Relaxed point defects in Pb2Ti3O8 (C2/m)

Each is one defect in a periodic cell, named by the atoms that it adds and removes. Nearby atoms may have rearranged, and its site needn't be the most stable one. Unless it was free, the lattice is the bulk crystal's, which may come from another functional.

One interstitial Si atom (O40Pb10SiTi15, charge +2), loosely relaxed in r2SCAN+rVV10:
66
Lattice="-7.8605 -2.9997 4.7954 2.5994 -2.9997 9.6758 -6.1068 8.9991 -0.0283" pbc="T T T"
O -1.011 1.539 0.593
Pb -3.946 5.862 0.791
O -5.715 3.034 1.836
O -5.736 5.991 2.209
O -2.062 2.966 2.344
Ti -7.018 4.536 2.359
Ti -7.014 7.408 2.421
O -8.262 5.98 2.545
O -2.118 0.046 2.877
Pb -4.085 3.036 3.919
Pb -10.191 5.828 3.976
O -6.336 1.71 4.244
O -6.392 -1.764 4.264
O -0.608 -1.408 4.334
O -6.486 4.369 4.323
Ti -1.974 -0.089 4.781
Ti -7.667 3.003 4.825
Ti -13.873 5.935 4.753
O -3.278 -1.398 5.298
O -3.281 1.301 5.296
O -9.145 4.154 5.333
Si -9.736 -0.064 5.435
O -8.799 1.324 5.375
O -3.174 4.675 5.352
Pb -5.601 -0.054 5.649
Pb -5.642 6.06 5.696
O -1.571 -0.123 6.717
O -7.426 -3.011 6.827
O -7.405 2.942 6.812
O -7.612 5.964 6.996
Ti -2.756 -1.625 7.214
Ti -2.964 1.583 7.168
Ti -2.669 4.425 7.181
Ti -8.854 4.512 7.197
O -4.032 -3.111 7.34
Ti -8.499 -1.567 7.432
O -7.34 -0.051 7.438
Ti -8.496 1.492 7.404
O -4.082 3.04 7.392
O -4.067 -0.006 7.699
O -9.953 2.87 7.699
O -3.888 6.017 7.801
Pb -5.77 -3.025 8.922
O -2.346 1.356 9.016
Pb -5.838 3.105 8.97
O -2.441 -1.436 9.065
O -8.417 4.387 9.106
O -8.322 1.666 9.238
O -8.43 -1.687 9.278
Ti -3.59 -0.006 9.604
Ti -9.701 3.03 9.649
O -4.895 -1.342 10.239
O -4.886 1.359 10.195
O -10.947 4.361 10.207
O -4.799 4.746 10.223
Pb -1.267 -2.931 10.342
Pb -7.284 0.005 10.443
O -9.274 2.919 11.557
O -9.431 -0.066 11.75
O -3.061 -3.018 11.843
Ti -4.351 -4.445 12.129
Ti -4.285 -1.579 12.066
O -5.536 -3.001 12.351
O -5.571 -0.011 12.625
Pb -7.765 -2.139 12.718
O -10.091 1.536 13.951

One interstitial Si atom (O40Pb10SiTi15, charge +4), relaxed in r2SCAN+rVV10:
66
Lattice="-7.8605 -2.9997 4.7954 2.5994 -2.9997 9.6758 -6.1068 8.9991 -0.0283" pbc="T T T"
O -1.345 1.237 0.475
O -5.682 6.017 1.766
O -5.74 3.005 1.89
O -2.152 2.974 2.437
Ti -6.94 7.464 2.449
Ti -6.966 4.519 2.455
O -8.151 6.004 2.642
O -2.119 -0.07 2.876
Pb -4.07 2.97 3.892
Pb -10.04 6.021 3.96
O -6.395 4.397 4.235
O -6.503 -1.755 4.26
O -0.37 -1.35 4.278
O -6.486 1.658 4.264
Ti -1.753 0.001 4.824
Ti -7.721 3.009 4.845
O -9.069 1.669 5.271
O -9.047 4.412 5.326
O -2.986 -1.385 5.36
O -3.134 1.349 5.367
O -3.215 4.603 5.379
Pb -5.565 -0.056 5.605
Pb -11.147 3.027 5.583
Pb -5.54 6.033 5.723
O -7.499 -2.999 6.708
O -7.451 3.015 6.744
O -1.388 0.069 6.769
O -7.478 -0.035 7.015
Ti -8.735 -1.484 7.178
Ti -8.748 1.353 7.178
Ti -2.675 1.538 7.17
Ti -2.647 4.481 7.159
Ti -8.721 4.646 7.226
O -7.46 6.026 7.175
Ti -2.634 -1.515 7.26
O -3.887 -2.967 7.422
O -3.869 -0.004 7.732
O -10.022 2.983 7.664
O -3.87 5.993 7.725
O -3.93 2.98 7.85
Pb -5.799 -2.94 8.832
Pb -6.322 2.97 8.824
Pb 0.358 -0.028 8.866
O -8.38 -1.614 9.078
O -8.425 1.588 9.081
O -8.401 4.33 9.136
O -2.161 -1.238 9.168
O -2.369 1.658 9.242
Ti -9.748 2.993 9.563
Si -3.506 3 9.648
Ti -3.516 -0.013 9.665
O -4.638 1.656 10.072
O -10.984 4.344 10.148
O -4.644 4.341 10.05
O -4.861 -1.246 10.181
Pb -7.435 -0.02 10.449
Pb -1.264 -2.972 10.452
O -9.288 2.918 11.522
O -9.322 -0.008 11.769
O -3.135 -2.995 11.85
Ti -4.39 -4.443 12.051
Ti -4.376 -1.556 12.064
O -5.63 -3.004 12.266
O -5.584 0.08 12.565
O -10.236 1.343 14.016
Ti -5.249 -5.988 14.451

One interstitial Si atom (O40Pb10SiTi15), loosely relaxed in r2SCAN+rVV10:
66
Lattice="-7.8605 -2.9997 4.7954 2.5994 -2.9997 9.6758 -6.1068 8.9991 -0.0283" pbc="T T T"
O -1.102 1.417 0.599
Si -2.559 2.205 0.789
O -5.703 3.02 1.836
O -5.635 6.005 2.223
O -2.09 2.896 2.308
Ti -6.949 4.55 2.374
Ti -6.9 7.423 2.447
O -8.158 6.015 2.617
O -2.027 0.033 2.899
O -8.135 3.047 2.927
Pb -4.083 3.015 3.927
Pb -10.154 5.921 3.918
O -6.424 -1.738 4.257
O -6.361 1.72 4.255
O -6.41 4.376 4.297
O -0.452 -1.344 4.358
Ti -1.871 -0.058 4.827
Ti -7.737 3.062 4.848
Ti -13.858 5.961 4.753
O -3.167 -1.37 5.249
O -3.184 1.328 5.299
O -8.89 1.583 5.312
O -9.131 4.296 5.266
O -3.245 4.658 5.345
Pb -11.744 2.917 5.543
Pb -5.56 -0.032 5.583
Pb -5.616 6.029 5.704
O -7.342 -2.975 6.802
O -1.528 -0.08 6.759
O -7.446 3.027 6.802
O -7.597 5.978 7.014
Ti -2.712 -1.597 7.249
O -7.343 0.026 7.231
Ti -8.621 1.504 7.173
Ti -2.892 1.567 7.201
Ti -2.696 4.432 7.181
Ti -8.861 4.56 7.199
O -4.037 -3.051 7.269
Ti -8.408 -1.507 7.385
O -4.067 3.016 7.422
O -10.05 2.868 7.607
O -4.051 0.022 7.687
O -3.906 6.019 7.797
Pb -5.733 -3.001 8.928
Pb -5.851 3.083 8.976
O -8.567 4.365 9.04
O -2.518 -1.504 9.083
O -2.339 1.341 9.053
O -8.433 1.595 9.118
O -8.316 -1.622 9.233
Ti -3.599 -0.039 9.606
Ti -9.709 2.944 9.564
O -4.858 1.4 10.206
O -11.015 4.327 10.201
O -4.702 4.673 10.248
O -4.946 -1.295 10.262
Pb -7.357 0.038 10.55
Pb -1.184 -3.245 10.713
O -9.306 2.908 11.501
O -9.428 -0.024 11.749
O -3.117 -3.017 11.901
Ti -4.415 -4.449 12.075
Ti -4.302 -1.546 12.098
O -5.572 -2.996 12.333
Pb -7.633 -2.137 13.066
O -10.059 1.572 13.913

One interstitial Si atom (O40Pb10SiTi15, charge +3, atomic moments summing to 0.6 μB), loosely relaxed in r2SCAN+rVV10:
66
Lattice="-7.8605 -2.9997 4.7954 2.5994 -2.9997 9.6758 -6.1068 8.9991 -0.0283" pbc="T T T"
O -1.157 1.521 0.535
O -5.735 3.032 1.857
O -5.775 5.989 2.205
Ti -7.044 4.533 2.336
O -2.122 2.97 2.358
Ti -7.051 7.395 2.426
O -8.297 5.975 2.531
O -2.141 0.043 2.878
Pb -4.114 3.033 3.962
Pb -10.193 5.851 3.997
O -6.402 1.687 4.246
O -6.472 -1.727 4.285
O -0.608 -1.416 4.331
O -6.529 4.363 4.302
Ti -1.971 -0.097 4.784
Ti -7.706 3.017 4.783
O -3.249 -1.39 5.326
O -3.243 1.313 5.31
O -9.171 4.162 5.346
O -3.065 4.627 5.349
O -8.906 1.343 5.354
Si -9.708 -0.053 5.518
Pb -5.597 -0.047 5.649
Pb -11.808 2.9 5.639
Pb -5.639 6.035 5.67
O -1.528 -0.111 6.713
O -7.459 -2.994 6.802
O -7.414 2.922 6.778
O -7.586 5.964 6.99
Ti -2.727 -1.624 7.239
Ti -2.95 1.575 7.178
Ti -2.602 4.416 7.176
Ti -8.837 4.523 7.201
O -4 -3.096 7.37
Ti -8.532 -1.599 7.442
O -7.401 -0.054 7.354
Ti -8.5 1.531 7.417
O -4.026 3.049 7.377
O -4.019 -0.001 7.712
O -9.935 2.873 7.724
O -3.873 5.973 7.776
Pb -5.764 -3.033 8.917
Pb -5.806 3.114 8.911
O -2.287 1.346 9.048
O -2.335 -1.4 9.079
O -8.379 4.387 9.105
O -8.232 1.694 9.229
O -8.397 -1.697 9.262
Ti -3.548 -0.013 9.624
Ti -9.664 3.052 9.677
O -4.856 -1.356 10.205
O -4.894 1.35 10.171
O -10.941 4.336 10.198
O -4.826 4.745 10.223
Pb -1.279 -2.96 10.401
Pb -7.235 0.035 10.378
O -9.242 2.937 11.576
O -9.341 -0.1 11.803
O -3.096 -3.032 11.871
Ti -4.393 -4.45 12.137
Ti -4.312 -1.595 12.057
O -5.596 -3.006 12.293
O -5.63 -0.025 12.6
Pb -7.813 -2.085 12.725
O -10.078 1.551 13.97
Ti -11.289 2.912 14.414

One interstitial Si atom (O40Pb10SiTi15, charge +4), loosely relaxed in HSE06:
66
Lattice="-7.8605 -2.9997 4.7954 2.5994 -2.9997 9.6758 -6.1068 8.9991 -0.0283" pbc="T T T"
O -1.333 1.235 0.48
O -5.684 6.02 1.761
O -5.747 3.004 1.889
Ti -6.933 7.468 2.446
O -2.142 2.975 2.452
Ti -6.964 4.513 2.455
O -8.124 6.007 2.648
O -2.109 -0.073 2.881
Pb -4.059 2.966 3.908
Pb -9.994 6.023 3.97
O -6.406 4.396 4.228
O -6.524 -1.756 4.253
O -0.377 -1.348 4.265
O -6.506 1.658 4.263
Ti -1.754 0.001 4.822
Ti -7.731 3.009 4.844
O -9.077 1.679 5.283
O -9.049 4.407 5.34
O -2.973 -1.381 5.367
O -3.128 1.348 5.379
O -3.205 4.603 5.387
Pb -5.598 -0.063 5.592
Pb -11.168 3.033 5.592
Pb -5.554 6.034 5.707
O -7.512 -2.996 6.701
O -7.456 3.013 6.737
O -1.397 0.073 6.76
O -7.498 -0.037 7.006
Ti -8.739 -1.488 7.18
Ti -8.752 1.351 7.18
Ti -2.68 1.534 7.171
Ti -2.648 4.488 7.158
Ti -8.719 4.649 7.229
O -7.47 6.024 7.163
Ti -2.628 -1.511 7.257
O -3.868 -2.963 7.432
O -3.854 -0.005 7.737
O -10.016 2.985 7.674
O -3.864 5.993 7.726
O -3.929 2.979 7.853
Pb -5.767 -2.937 8.847
Pb -6.302 2.965 8.818
Pb 0.391 -0.03 8.878
O -8.395 -1.618 9.072
O -8.422 1.592 9.071
O -8.394 4.319 9.127
O -2.171 -1.236 9.163
O -2.371 1.658 9.244
Ti -9.739 2.991 9.564
Si -3.506 3 9.645
Ti -3.51 -0.013 9.667
O -4.642 4.34 10.046
O -4.629 1.654 10.071
O -10.965 4.341 10.149
O -4.841 -1.246 10.186
Pb -1.296 -2.969 10.44
Pb -7.479 -0.024 10.44
O -9.3 2.912 11.518
O -3.151 -2.993 11.847
O -9.348 -0.008 11.762
Ti -4.386 -4.444 12.049
Ti -4.379 -1.554 12.065
O -5.614 -3.007 12.269
O -5.571 0.086 12.568
O -10.243 1.345 14.014
Ti -5.255 -5.987 14.448

One interstitial Si atom (O40Pb10SiTi15, charge +2), loosely relaxed in HSE06:
66
Lattice="-7.8605 -2.9997 4.7954 2.5994 -2.9997 9.6758 -6.1068 8.9991 -0.0283" pbc="T T T"
O -1.02 1.537 0.593
Pb -3.982 5.864 0.782
O -5.723 3.034 1.835
O -5.753 5.991 2.207
O -2.072 2.968 2.323
Ti -7.017 4.53 2.355
Ti -7.015 7.41 2.423
O -8.245 5.98 2.548
O -2.119 0.039 2.889
Pb -4.068 3.025 3.933
Pb -10.158 5.842 3.992
O -6.345 1.706 4.235
O -6.406 -1.754 4.257
O -0.61 -1.408 4.329
O -6.488 4.36 4.323
Ti -13.87 5.937 4.748
Ti -1.973 -0.093 4.78
Ti -7.664 3.007 4.817
O -3.263 -1.395 5.309
O -3.267 1.298 5.31
O -9.128 4.163 5.342
Si -9.725 -0.06 5.427
O -8.801 1.329 5.379
O -3.164 4.674 5.361
Pb -5.612 -0.049 5.646
Pb -5.683 6.054 5.688
O -1.562 -0.131 6.715
O -7.44 -3 6.826
O -7.417 2.928 6.808
O -7.619 5.964 7.004
Ti -2.743 -1.623 7.221
Ti -2.962 1.589 7.169
Ti -2.665 4.432 7.175
Ti -8.853 4.509 7.201
O -4.01 -3.111 7.353
Ti -8.51 -1.571 7.425
O -7.369 -0.054 7.413
Ti -8.501 1.497 7.403
O -4.065 3.036 7.404
O -4.05 -0.004 7.707
O -9.949 2.878 7.706
O -3.877 6.021 7.806
Pb -5.743 -3.019 8.932
O -2.345 1.354 9.013
Pb -5.812 3.099 8.977
O -2.433 -1.428 9.061
O -8.419 4.381 9.104
O -8.335 1.66 9.228
O -8.44 -1.691 9.263
Ti -3.586 -0.008 9.605
Ti -9.699 3.029 9.651
O -4.877 -1.34 10.238
O -4.87 1.358 10.202
O -10.938 4.356 10.209
O -4.786 4.743 10.228
Pb -1.301 -2.929 10.334
Pb -7.331 -0.008 10.43
O -9.28 2.92 11.554
O -3.074 -3.015 11.838
O -9.442 -0.055 11.758
Ti -4.354 -4.439 12.128
Ti -4.286 -1.584 12.062
O -5.528 -3.003 12.339
O -5.561 -0.008 12.629
Pb -7.758 -2.158 12.732
O -10.092 1.552 13.951

One interstitial Si atom (O40Pb10SiTi15, charge +3, atomic moments summing to 0.9 μB), loosely relaxed in HSE06:
66
Lattice="-7.8605 -2.9997 4.7954 2.5994 -2.9997 9.6758 -6.1068 8.9991 -0.0283" pbc="T T T"
O -1.344 1.247 0.469
O -5.691 6.029 1.768
O -5.751 3.013 1.885
O -2.144 2.976 2.453
Ti -6.969 4.5 2.457
Ti -6.946 7.477 2.467
O -8.134 6.002 2.654
O -2.109 -0.073 2.862
Pb -4.055 2.961 3.897
Pb -10 5.999 3.96
O -6.407 4.391 4.235
O -6.517 -1.75 4.256
O -0.361 -1.359 4.254
O -6.505 1.653 4.264
Ti -1.788 0.029 4.849
Ti -7.72 3.004 4.854
O -3.127 1.328 5.326
O -9.082 1.678 5.281
O -9.045 4.402 5.34
O -2.998 -1.397 5.35
O -3.196 4.593 5.374
Pb -5.589 -0.062 5.603
Pb -11.164 3.039 5.592
Pb -5.567 6.043 5.705
O -7.512 -2.982 6.698
O -1.36 -0.009 6.712
O -7.442 2.999 6.734
O -7.502 -0.035 7.002
Ti -8.732 -1.503 7.179
Ti -2.618 -1.471 7.245
Ti -8.763 1.351 7.183
Ti -2.669 1.582 7.191
Ti -2.666 4.394 7.169
Ti -8.73 4.665 7.239
O -7.469 6.017 7.168
O -3.87 -2.972 7.43
O -3.883 -0.058 7.746
O -10.01 2.975 7.668
O -3.871 6.027 7.728
O -3.941 3.037 7.89
Pb -5.765 -2.931 8.837
Pb -6.328 2.971 8.829
Pb 0.402 -0.024 8.854
O -8.396 -1.615 9.063
O -8.421 1.589 9.073
O -8.394 4.321 9.125
O -2.145 -1.217 9.164
O -2.391 1.678 9.257
Ti -3.505 -0.008 9.649
Ti -9.759 2.981 9.589
Si -3.523 3.018 9.68
O -4.642 1.658 10.083
O -10.983 4.342 10.129
O -4.658 4.355 10.059
O -4.823 -1.26 10.187
Pb -1.288 -2.971 10.439
Pb -7.449 -0.019 10.43
O -9.307 2.959 11.498
O -3.136 -2.998 11.848
O -9.235 0.054 11.823
Ti -4.365 -4.489 12.048
Ti -4.375 -1.582 12.057
O -5.61 -3.004 12.257
O -5.572 0.083 12.569
O -10.251 1.361 14.038
Ti -5.266 -5.984 14.431

One interstitial Si atom (O40Pb10SiTi15), relaxed in HSE06:
66
Lattice="-7.8605 -2.9997 4.7954 2.5994 -2.9997 9.6758 -6.1068 8.9991 -0.0283" pbc="T T T"
O -1.102 1.395 0.601
Si -2.569 2.179 0.776
O -5.711 3.022 1.836
O -5.64 6.007 2.221
O -2.107 2.891 2.283
Ti -6.942 4.541 2.375
Ti -6.894 7.418 2.448
O -8.137 6.016 2.62
O -2.032 0.021 2.912
O -8.128 3.059 2.932
Pb -4.083 3.005 3.935
Pb -10.114 5.929 3.926
O -6.434 -1.729 4.246
O -6.384 1.71 4.25
O -6.409 4.371 4.298
O -0.457 -1.341 4.353
Ti -13.842 5.961 4.747
Ti -1.876 -0.068 4.834
Ti -7.742 3.064 4.849
O -3.158 -1.366 5.255
O -3.172 1.327 5.314
O -8.903 1.6 5.306
O -9.107 4.311 5.27
O -3.24 4.657 5.349
Pb -11.771 2.919 5.529
Pb -5.584 -0.034 5.583
Pb -5.633 6.034 5.69
O -7.352 -2.957 6.808
O -1.526 -0.084 6.752
O -7.46 3.009 6.795
O -7.602 5.981 7.013
O -7.378 0.016 7.203
Ti -8.64 1.508 7.158
Ti -2.899 1.577 7.205
Ti -2.69 4.447 7.167
Ti -8.855 4.567 7.204
O -4.015 -3.051 7.291
Ti -2.696 -1.59 7.265
Ti -8.423 -1.509 7.381
O -4.049 3.015 7.434
O -10.044 2.87 7.604
O -4.047 0.034 7.695
O -3.892 6.019 7.804
Pb -5.714 -2.998 8.932
O -2.34 1.34 9.046
Pb -5.812 3.079 8.997
O -8.563 4.351 9.03
O -2.524 -1.477 9.073
O -8.453 1.587 9.106
O -8.332 -1.619 9.217
Ti -3.6 -0.034 9.605
Ti -9.693 2.943 9.555
O -4.839 1.407 10.217
O -10.992 4.336 10.205
O -4.929 -1.297 10.266
O -4.68 4.672 10.257
Pb -7.397 0.023 10.545
Pb -1.175 -3.253 10.752
O -9.312 2.903 11.488
O -9.437 -0.018 11.757
O -3.133 -3.006 11.901
Ti -4.419 -4.44 12.068
Ti -4.31 -1.548 12.095
O -5.567 -2.996 12.325
Pb -7.634 -2.172 13.096
O -10.065 1.578 13.911
